Computed properties of CuTiGe (I4/mmm)

The starting structure is a guess, made by putting other elements into another crystal's structure, and relaxing or resizing it with learned potentials.

Method
The geometry is from r2SCAN (our DFT code, 500 eV cutoff) under symmetry constraints. Single-point runs followed with the hybrid HSE06 (our DFT code). Values from PBEsol (our DFT code) and the machine-learned potential SevenNet-0 follow a separate relaxation.

Computing times, on virtual CPUs of a shared AMD EPYC server
Method | k-points | One run
r2SCAN (our DFT code) | 11×11×11 | 45 s on 1 CPU
r2SCAN (VASP) | 11×11×11 | not given
PBEsol (our DFT code) | 11×11×11 | 38 s on 1 CPU
r2SCAN+SOC (our DFT code) | 11×11×11 | 71 s on 2 CPUs
HSE06 (our DFT code) | 10×10×10 | 39 s on 12 CPUs
HSE12 (our DFT code) | 10×10×10 | 33 s on 12 CPUs
SevenNet-0 | n/a | under 1 s on 1 CPU
One run is the wall time to compute the 6-atom cell from scratch, at fixed geometry with those k-points, plus any analysis of its bands, orbitals and charges, which differs between methods.

HSE06 tends to make a metal's bands too wide and its moments too large, so a GGA is often nearer to measurement. The density of states is a broadened average over interpolated bands, and can be 20% or more from the value at the Fermi level itself.

Structure
data_CuTiGe
_symmetry_space_group_name_H-M 'I4/mmm'
_symmetry_Int_Tables_number 139
_cell_length_a 3.633
_cell_length_b 3.633
_cell_length_c 13.136
_cell_angle_alpha 90
_cell_angle_beta 90
_cell_angle_gamma 90
loop_
_atom_site_label
_atom_site_fract_x
_atom_site_fract_y
_atom_site_fract_z
Ti1 0 0 0.1696
Cu1 0 0.5 0
Ge1 0 0 0.367

Properties
Property | r2SCAN | HSE06 | PBEsol | SevenNet-0
Formation energy (eV/atom) | −0.488 | n/a | −0.516 | −0.440
Volume per atom (Å³) | 14.45 | n/a | 14.18 | 14.96
Bulk modulus (GPa) | n/a | n/a | 150 | 108
Density of states at E_F (states/eV per atom) | 0.34 | 0.25 | 0.37 | n/a
Shear modulus (GPa) | n/a | n/a | 82 | 29
Debye temperature from elasticity (K) | n/a | n/a | 463 | 280
Highest phonon at Γ (cm⁻¹) | n/a | n/a | 295 | 234

It has no band gap in r2SCAN, and the states at the Fermi level are mainly Ti d. It has none in HSE06 or HSE12 either.

Stability
At 0 K, PBEsol finds no imaginary vibration at the zone centre, though SevenNet-0 finds a vibration that is very soft or unstable.